Relaxed structures from a DFT study of Al on Ge's site at the 30° Shockley partial in Ge (Fd-3m)

They can include metastable forms and reference structures, such as a clean host or a free molecule. Learned potentials proposed many of the starting structures, and made any amorphous part.

The defect in the perfect supercell (AlGe575, charge -1), relaxed in r2SCAN:
576
Lattice="20.8635 -19.6703 0 20.8635 19.6703 0 0 0 16.0607" pbc="T T T"
Ge 20.863 -17.213 0
Ge 23.181 -16.392 0
Ge 16.228 -13.934 0
Ge 23.182 -13.934 0
Ge 18.545 -13.113 0
Ge 25.499 -13.113 0
Ge 11.591 -10.656 0
Ge 18.546 -10.655 0
Ge 25.502 -10.654 0.001
Ge 13.909 -9.835 0
Ge 20.864 -9.835 0
Ge 13.909 -7.377 0
Ge 20.864 -7.376 0
Ge 27.81 -7.373 0.009
Ge 9.272 -6.557 0
Ge 16.227 -6.557 0
Ge 23.181 -6.557 0
Ge 9.273 -4.098 0
Ge 16.228 -4.098 0
Ge 23.184 -4.098 0
Ge 4.634 -3.278 0
Ge 11.591 -3.278 0
Ge 18.546 -3.279 0
Ge 25.503 -3.28 -0.001
Ge 4.636 -0.82 0
Ge 11.591 -0.819 0
Ge 18.546 -0.82 0
Ge 25.502 -0.821 0
Ge 32.449 -0.814 0.009
Ge 39.407 -0.823 -0.001
Ge 6.954 0.001 0
Ge 13.909 0.001 0
Ge 20.864 0 0
Ge 27.821 -0.002 -0.001
Ge 6.955 2.459 0
Ge 13.909 2.46 0
Ge 20.863 2.459 0
Ge 27.819 2.457 0
Ge 34.773 2.456 0.001
Ge 9.273 3.281 0
Ge 16.227 3.28 -0.001
Ge 23.182 3.279 0
Ge 30.136 3.279 0
Ge 37.09 3.278 0
Ge 9.275 5.739 -0.001
Ge 16.225 5.738 -0.001
Ge 23.181 5.737 0
Ge 30.136 5.737 0
Ge 11.592 6.567 -0.001
Ge 18.543 6.559 0
Ge 25.499 6.557 0
Ge 32.454 6.556 0
Ge 18.541 9.018 -0.001
Ge 25.499 9.016 0
Ge 13.919 9.847 0.017
Ge 20.86 9.836 0
Ge 27.817 9.836 0
Ge 20.861 12.295 -0.001
Ge 27.818 12.294 0
Ge 16.219 13.1 0.017
Ge 23.18 13.113 0
Ge 23.18 15.572 0
Ge 18.535 16.387 -0.001
Ge 20.861 19.669 0
Ge 19.703 -16.393 2.007
Ge 19.704 -13.934 2.008
Ge 26.661 -13.932 2.007
Ge 15.068 -13.113 2.008
Ge 22.022 -13.114 2.008
Ge 15.068 -10.655 2.008
Ge 22.023 -10.655 2.008
Ge 28.981 -10.651 2.005
Ge 10.431 -9.835 2.007
Ge 17.386 -9.835 2.007
Ge 24.34 -9.835 2.008
Ge 10.432 -7.377 2.007
Ge 17.386 -7.376 2.008
Ge 24.335 -7.376 2.011
Ge 31.302 -7.37 1.996
Ge 12.75 -6.557 2.007
Ge 19.704 -6.557 2.007
Ge 26.65 -6.558 2.011
Ge 33.633 -6.571 2.004
Ge 5.795 -4.098 2.007
Ge 12.75 -4.098 2.007
Ge 19.706 -4.099 2.007
Ge 26.663 -4.098 2.007
Ge 33.609 -4.107 1.996
Ge 8.113 -3.278 2.008
Ge 15.068 -3.278 2.007
Ge 22.024 -3.279 2.007
Ge 28.983 -3.283 2.001
Ge 35.927 -3.284 2.002
Ge 1.159 -0.82 2.007
Ge 8.114 -0.82 2.008
Ge 15.068 -0.819 2.007
Ge 22.024 -0.82 2.007
Ge 28.979 -0.823 2.007
Ge 35.929 -0.825 2.005
Ge 3.476 0 2.008
Ge 10.432 0.001 2.008
Ge 17.387 0 2.007
Ge 24.342 -0.001 2.007
Ge 31.294 0.008 2.011
Ge 38.247 -0.003 2.006
Ge 3.478 2.459 2.008
Ge 10.432 2.459 2.008
Ge 17.386 2.459 2.007
Ge 24.341 2.458 2.007
Ge 31.293 2.464 2.011
Ge 38.249 2.456 2.007
Ge 5.795 3.28 2.008
Ge 12.75 3.281 2.008
Ge 19.704 3.279 2.007
Ge 26.66 3.278 2.007
Ge 33.613 3.278 2.008
Ge 12.75 5.739 2.006
Ge 19.703 5.738 2.007
Ge 26.659 5.736 2.007
Ge 33.613 5.736 2.008
Ge 15.072 6.55 2.013
Ge 8.115 6.56 2.006
Ge 22.022 6.558 2.007
Ge 28.977 6.557 2.007
Ge 15.069 9.003 2.009
Ge 22.021 9.016 2.007
Ge 28.977 9.016 2.007
Ge 10.436 9.841 2.002
Ge 17.384 9.836 2.009
Ge 24.339 9.835 2.008
Ge 17.398 12.297 2.009
Ge 24.341 12.294 2.007
Ge 19.712 13.112 2.013
Ge 26.658 13.114 2.007
Ge 19.702 15.571 2.006
Ge 22.02 16.391 2.008
Ge 20.863 -17.213 4.015
Ge 23.181 -16.392 4.015
Ge 16.227 -13.935 4.015
Ge 23.183 -13.933 4.015
Ge 18.544 -13.114 4.015
Ge 25.5 -13.112 4.015
Ge 11.591 -10.655 4.015
Ge 18.545 -10.655 4.015
Ge 25.502 -10.653 4.015
Ge 13.909 -9.835 4.015
Ge 20.863 -9.835 4.015
Ge 27.821 -9.834 4.014
Ge 13.909 -7.376 4.015
Ge 20.861 -7.376 4.017
Ge 27.821 -7.375 4.014
Ge 9.273 -6.557 4.015
Ge 16.226 -6.556 4.015
Ge 23.178 -6.557 4.018
Ge 30.142 -6.56 4.008
Ge 9.273 -4.098 4.015
Ge 16.227 -4.098 4.015
Ge 23.183 -4.098 4.015
Ge 30.139 -4.1 4.013
Ge 37.087 -4.101 4.012
Ge 4.635 -3.278 4.015
Ge 11.591 -3.278 4.015
Ge 18.546 -3.279 4.015
Ge 25.502 -3.279 4.015
Ge 32.459 -3.283 4.008
Ge 4.637 -0.82 4.015
Ge 11.591 -0.82 4.015
Ge 18.546 -0.821 4.014
Ge 25.501 -0.82 4.015
Ge 32.453 -0.824 4.014
Ge 39.407 -0.822 4.014
Ge -0.002 -0.001 4.015
Ge 6.955 0.001 4.015
Ge 13.909 0.001 4.015
Ge 20.864 0 4.015
Ge 27.82 -0.002 4.015
Ge 34.772 -0.003 4.013
Ge 6.956 2.46 4.015
Ge 13.909 2.459 4.015
Ge 20.864 2.459 4.015
Ge 27.818 2.457 4.015
Ge 34.772 2.455 4.015
Ge 9.273 3.281 4.015
Ge 16.229 3.274 4.018
Ge 23.182 3.278 4.015
Ge 30.135 3.282 4.018
Ge 37.089 3.277 4.015
Ge 9.274 5.739 4.014
Ge 16.229 5.731 4.018
Ge 23.181 5.737 4.015
Ge 30.135 5.74 4.017
Ge 11.593 6.561 4.014
Ge 18.546 6.557 4.016
Ge 25.5 6.557 4.015
Ge 32.454 6.557 4.015
Ge 11.591 9.02 4.012
Ge 18.545 9.016 4.015
Ge 25.5 9.015 4.015
Ge 13.912 9.836 4.014
Ge 20.863 9.835 4.016
Ge 27.817 9.837 4.015
Ge 13.904 12.296 4.019
Ge 20.87 12.294 4.018
Ge 27.819 12.295 4.014
Ge 16.227 13.11 4.014
Ge 23.186 13.113 4.018
Ge 23.181 15.572 4.015
Ge 18.542 16.389 4.014
Ge 19.703 -16.393 6.023
Ge 19.704 -13.934 6.023
Ge 26.661 -13.932 6.023
Ge 15.067 -13.114 6.023
Ge 22.022 -13.114 6.023
Ge 15.068 -10.655 6.023
Ge 22.024 -10.655 6.023
Ge 28.98 -10.652 6.023
Ge 10.431 -9.834 6.023
Ge 17.385 -9.835 6.023
Ge 24.342 -9.835 6.023
Ge 10.432 -7.376 6.023
Ge 17.384 -7.376 6.023
Ge 24.342 -7.376 6.022
Ge 31.295 -7.373 6.023
Ge 12.749 -6.556 6.023
Ge 19.701 -6.557 6.023
Ge 26.662 -6.558 6.022
Ge 33.616 -6.559 6.023
Ge 5.796 -4.098 6.023
Ge 12.75 -4.098 6.023
Ge 19.705 -4.098 6.023
Ge 26.662 -4.099 6.022
Ge 33.61 -4.1 6.023
Ge 8.113 -3.278 6.023
Ge 15.068 -3.278 6.023
Ge 22.023 -3.278 6.023
Ge 28.981 -3.281 6.023
Ge 35.93 -3.282 6.023
Ge 1.158 -0.82 6.023
Ge 8.114 -0.819 6.023
Ge 15.068 -0.82 6.023
Ge 22.023 -0.82 6.023
Ge 28.978 -0.822 6.023
Ge 35.929 -0.823 6.023
Ge 3.476 0 6.023
Ge 10.432 0.001 6.023
Ge 17.388 -0.003 6.023
Ge 24.341 0 6.022
Ge 31.297 -0.003 6.022
Ge 38.247 -0.003 6.023
Ge 3.478 2.459 6.023
Ge 10.433 2.46 6.023
Ge 17.389 2.453 6.023
Ge 24.34 2.459 6.023
Ge 31.295 2.457 6.023
Ge 38.249 2.456 6.023
Ge 5.796 3.28 6.023
Ge 12.751 3.281 6.023
Ge 19.705 3.278 6.023
Ge 26.659 3.278 6.023
Ge 33.613 3.277 6.023
Ge 12.75 5.739 6.023
Ge 19.705 5.737 6.023
Ge 26.659 5.737 6.023
Ge 33.613 5.736 6.023
Ge 8.115 6.559 6.023
Ge 15.069 6.557 6.023
Ge 22.023 6.556 6.023
Ge 28.975 6.561 6.022
Ge 15.066 9.016 6.023
Ge 22.023 9.015 6.023
Ge 28.976 9.018 6.023
Ge 10.435 9.837 6.023
Ge 17.385 9.836 6.023
Ge 24.341 9.835 6.023
Ge 17.385 12.296 6.023
Ge 24.347 12.294 6.023
Ge 19.705 13.112 6.023
Ge 26.663 13.114 6.023
Ge 19.702 15.572 6.023
Ge 22.021 16.391 6.023
Ge 20.863 -17.213 8.03
Ge 23.181 -16.392 8.03
Ge 16.227 -13.935 8.03
Ge 23.183 -13.933 8.03
Ge 18.544 -13.114 8.03
Ge 25.5 -13.112 8.03
Ge 11.591 -10.655 8.03
Ge 18.545 -10.655 8.03
Ge 25.502 -10.654 8.03
Ge 13.909 -9.835 8.03
Ge 20.863 -9.835 8.03
Ge 27.82 -9.834 8.032
Ge 13.908 -7.376 8.031
Ge 20.861 -7.376 8.029
Ge 27.821 -7.375 8.031
Ge 9.273 -6.557 8.031
Ge 16.226 -6.556 8.031
Ge 23.178 -6.557 8.028
Ge 30.142 -6.559 8.037
Ge 9.273 -4.098 8.031
Ge 16.227 -4.098 8.03
Ge 23.183 -4.098 8.03
Ge 30.138 -4.1 8.032
Ge 37.087 -4.1 8.033
Ge 4.635 -3.278 8.03
Ge 11.591 -3.278 8.03
Ge 18.546 -3.279 8.031
Ge 25.502 -3.279 8.03
Ge 32.459 -3.283 8.037
Ge 4.636 -0.82 8.03
Ge 11.591 -0.82 8.03
Ge 18.546 -0.821 8.031
Ge 25.501 -0.82 8.03
Ge 32.453 -0.823 8.031
Ge 39.407 -0.822 8.031
Ge -0.002 -0.001 8.031
Ge 6.954 0.001 8.03
Ge 13.909 0.001 8.031
Ge 20.864 0 8.031
Ge 27.819 -0.002 8.031
Ge 34.771 -0.003 8.032
Ge 6.956 2.459 8.03
Ge 13.909 2.459 8.031
Ge 20.864 2.459 8.031
Ge 27.818 2.457 8.03
Ge 34.771 2.456 8.03
Ge 9.273 3.281 8.03
Ge 16.229 3.274 8.028
Ge 23.182 3.278 8.031
Ge 30.135 3.282 8.028
Ge 37.089 3.277 8.03
Ge 9.274 5.739 8.031
Ge 16.229 5.731 8.027
Ge 23.181 5.737 8.031
Ge 30.135 5.74 8.028
Ge 11.592 6.561 8.031
Ge 18.546 6.557 8.03
Ge 25.5 6.557 8.031
Ge 32.454 6.557 8.03
Ge 11.591 9.02 8.034
Ge 18.544 9.016 8.031
Ge 25.5 9.015 8.031
Ge 13.912 9.836 8.032
Ge 20.863 9.835 8.03
Ge 27.817 9.837 8.031
Ge 13.904 12.297 8.026
Ge 20.87 12.294 8.027
Ge 27.819 12.295 8.032
Ge 16.226 13.11 8.032
Ge 23.186 13.113 8.028
Ge 23.181 15.572 8.031
Ge 18.542 16.389 8.031
Ge 19.703 -16.393 10.038
Ge 19.704 -13.934 10.038
Ge 26.661 -13.932 10.038
Ge 15.068 -13.113 10.038
Ge 22.022 -13.114 10.038
Ge 15.068 -10.655 10.038
Ge 22.023 -10.655 10.037
Ge 28.981 -10.651 10.04
Ge 10.431 -9.835 10.038
Ge 17.386 -9.835 10.038
Ge 24.34 -9.835 10.038
Ge 10.432 -7.376 10.039
Ge 17.386 -7.376 10.038
Ge 24.335 -7.376 10.034
Ge 31.302 -7.37 10.049
Ge 12.75 -6.556 10.039
Ge 19.704 -6.557 10.038
Ge 26.65 -6.558 10.034
Ge 33.632 -6.571 10.041
Ge 5.795 -4.098 10.038
Ge 12.75 -4.098 10.038
Ge 19.706 -4.099 10.038
Ge 26.662 -4.098 10.037
Ge 33.609 -4.107 10.049
Ge 8.113 -3.278 10.038
Ge 15.068 -3.278 10.038
Ge 22.024 -3.279 10.038
Ge 28.983 -3.283 10.044
Ge 35.927 -3.284 10.043
Ge 1.159 -0.82 10.038
Ge 8.114 -0.82 10.038
Ge 15.068 -0.819 10.038
Ge 22.024 -0.82 10.038
Ge 28.979 -0.823 10.038
Ge 35.929 -0.825 10.04
Ge 3.476 0 10.038
Ge 10.431 0.001 10.038
Ge 17.387 0 10.039
Ge 24.342 -0.001 10.038
Ge 31.293 0.009 10.034
Ge 38.247 -0.003 10.039
Ge 3.478 2.459 10.038
Ge 10.432 2.459 10.038
Ge 17.386 2.459 10.039
Ge 24.341 2.458 10.038
Ge 31.293 2.464 10.034
Ge 38.249 2.456 10.038
Ge 5.795 3.28 10.038
Ge 12.75 3.281 10.038
Ge 19.704 3.279 10.038
Ge 26.66 3.278 10.038
Ge 33.613 3.279 10.038
Ge 12.75 5.739 10.04
Ge 19.703 5.738 10.039
Ge 26.659 5.736 10.038
Ge 33.613 5.737 10.037
Ge 8.115 6.56 10.039
Ge 15.072 6.55 10.033
Ge 22.022 6.558 10.038
Ge 28.977 6.558 10.038
Ge 15.069 9.003 10.036
Ge 22.021 9.016 10.039
Ge 28.977 9.016 10.038
Ge 10.436 9.841 10.043
Ge 17.384 9.836 10.036
Ge 24.339 9.835 10.038
Ge 17.398 12.297 10.036
Ge 24.34 12.294 10.039
Ge 19.712 13.112 10.033
Ge 26.658 13.114 10.039
Ge 19.702 15.571 10.04
Ge 22.02 16.391 10.038
Ge 20.863 -17.213 12.046
Ge 23.18 -16.392 12.045
Ge 16.228 -13.934 12.045
Ge 23.182 -13.934 12.045
Ge 18.545 -13.113 12.045
Ge 25.499 -13.113 12.045
Ge 11.591 -10.655 12.046
Ge 18.546 -10.655 12.045
Ge 25.501 -10.655 12.045
Ge 13.909 -9.835 12.046
Ge 20.864 -9.835 12.046
Ge 27.818 -9.834 12.047
Ge 13.909 -7.377 12.046
Ge 20.864 -7.376 12.045
Ge 27.81 -7.373 12.036
Ge 9.272 -6.557 12.046
Ge 16.227 -6.557 12.046
Ge 23.181 -6.557 12.046
Ge 9.273 -4.098 12.046
Ge 16.228 -4.098 12.046
Ge 23.184 -4.098 12.045
Ge 30.148 -4.107 12.047
Ge 4.634 -3.278 12.046
Ge 11.591 -3.278 12.046
Ge 18.546 -3.279 12.046
Ge 25.503 -3.28 12.046
Ge 4.636 -0.82 12.046
Ge 11.591 -0.819 12.046
Ge 18.546 -0.82 12.046
Ge 25.502 -0.821 12.045
Ge 32.449 -0.814 12.036
Ge 39.407 -0.823 12.046
Ge 6.954 0.001 12.046
Ge 13.909 0.002 12.046
Ge 20.864 0 12.046
Ge 27.821 -0.002 12.046
Ge 34.771 -0.001 12.047
Ge 6.955 2.459 12.046
Ge 13.909 2.46 12.046
Ge 20.863 2.459 12.046
Ge 27.819 2.457 12.045
Ge 34.773 2.456 12.044
Ge 9.273 3.281 12.046
Ge 16.227 3.28 12.046
Ge 23.182 3.279 12.046
Ge 30.136 3.279 12.046
Ge 37.09 3.279 12.045
Ge 9.275 5.739 12.046
Ge 16.225 5.738 12.047
Ge 23.181 5.737 12.046
Ge 30.136 5.737 12.045
Ge 11.592 6.567 12.047
Ge 18.543 6.56 12.046
Ge 25.499 6.557 12.046
Ge 32.454 6.556 12.046
Ge 18.541 9.018 12.047
Ge 25.499 9.016 12.046
Ge 13.919 9.847 12.029
Ge 20.86 9.836 12.046
Ge 27.817 9.836 12.046
Ge 20.861 12.295 12.047
Ge 27.818 12.294 12.046
Ge 16.218 13.1 12.029
Ge 23.179 13.113 12.046
Ge 23.18 15.572 12.046
Ge 18.535 16.387 12.046
Ge 20.861 19.669 12.046
Ge 30.125 -6.57 12.06
Ge 37.082 -4.107 12.054
Ge 32.463 -3.264 12.061
Ge 11.596 9.025 12.054
Ge 13.906 12.295 12.053
Ge 19.707 -16.388 14.053
Ge 19.707 -13.931 14.053
Ge 26.655 -13.939 14.053
Ge 15.068 -13.114 14.053
Ge 22.024 -13.111 14.053
Ge 15.069 -10.656 14.053
Ge 22.025 -10.653 14.053
Ge 28.974 -10.667 14.053
Ge 10.431 -9.835 14.053
Ge 17.386 -9.835 14.053
Ge 24.343 -9.833 14.053
Ge 31.275 -9.824 14.053
Ge 10.432 -7.377 14.053
Ge 17.387 -7.377 14.053
Ge 24.342 -7.375 14.053
Ge 31.299 -7.376 14.053
Ge 12.75 -6.557 14.053
Ge 19.704 -6.557 14.053
Ge 26.66 -6.559 14.053
Al 33.612 -6.558 14.054
Ge 5.795 -4.098 14.053
Ge 12.75 -4.098 14.053
Ge 19.706 -4.099 14.053
Ge 26.665 -4.1 14.053
Ge 33.613 -4.105 14.053
Ge 8.113 -3.278 14.053
Ge 15.068 -3.278 14.053
Ge 22.024 -3.279 14.053
Ge 28.985 -3.284 14.053
Ge 35.913 -3.265 14.053
Ge 1.157 -0.822 14.053
Ge 8.114 -0.819 14.053
Ge 15.068 -0.82 14.053
Ge 22.024 -0.82 14.053
Ge 28.981 -0.824 14.053
Ge 35.942 -0.815 14.053
Ge 3.474 -0.002 14.053
Ge 10.432 0.002 14.053
Ge 17.387 0 14.053
Ge 24.343 -0.001 14.053
Ge 31.298 0 14.053
Ge 38.253 0.008 14.053
Ge 3.475 2.455 14.053
Ge 10.433 2.46 14.053
Ge 17.386 2.458 14.053
Ge 24.341 2.458 14.053
Ge 31.294 2.457 14.053
Ge 38.254 2.464 14.053
Ge 5.792 3.275 14.053
Ge 12.75 3.283 14.053
Ge 19.704 3.28 14.053
Ge 26.66 3.278 14.053
Ge 33.613 3.277 14.053
Ge 12.75 5.741 14.054
Ge 19.703 5.739 14.053
Ge 26.659 5.736 14.053
Ge 33.614 5.735 14.053
Ge 8.107 6.55 14.053
Ge 15.067 6.566 14.053
Ge 22.021 6.558 14.053
Ge 28.977 6.558 14.053
Ge 15.057 9.025 14.053
Ge 22.02 9.017 14.053
Ge 28.977 9.016 14.053
Ge 17.378 9.84 14.053
Ge 24.339 9.835 14.053
Ge 17.373 12.299 14.053
Ge 24.341 12.294 14.053
Ge 19.694 13.11 14.053
Ge 26.658 13.114 14.053
Ge 19.699 15.569 14.053
Ge 22.017 16.389 14.053
Ge 30.125 -6.57 16.045
Ge 32.463 -3.264 16.045
Ge 27.818 -9.834 16.059
Ge 30.148 -4.107 16.058
Ge 37.081 -4.107 16.052
Ge 34.771 -0.001 16.058
Ge 11.596 9.026 16.052
Ge 13.907 12.295 16.053
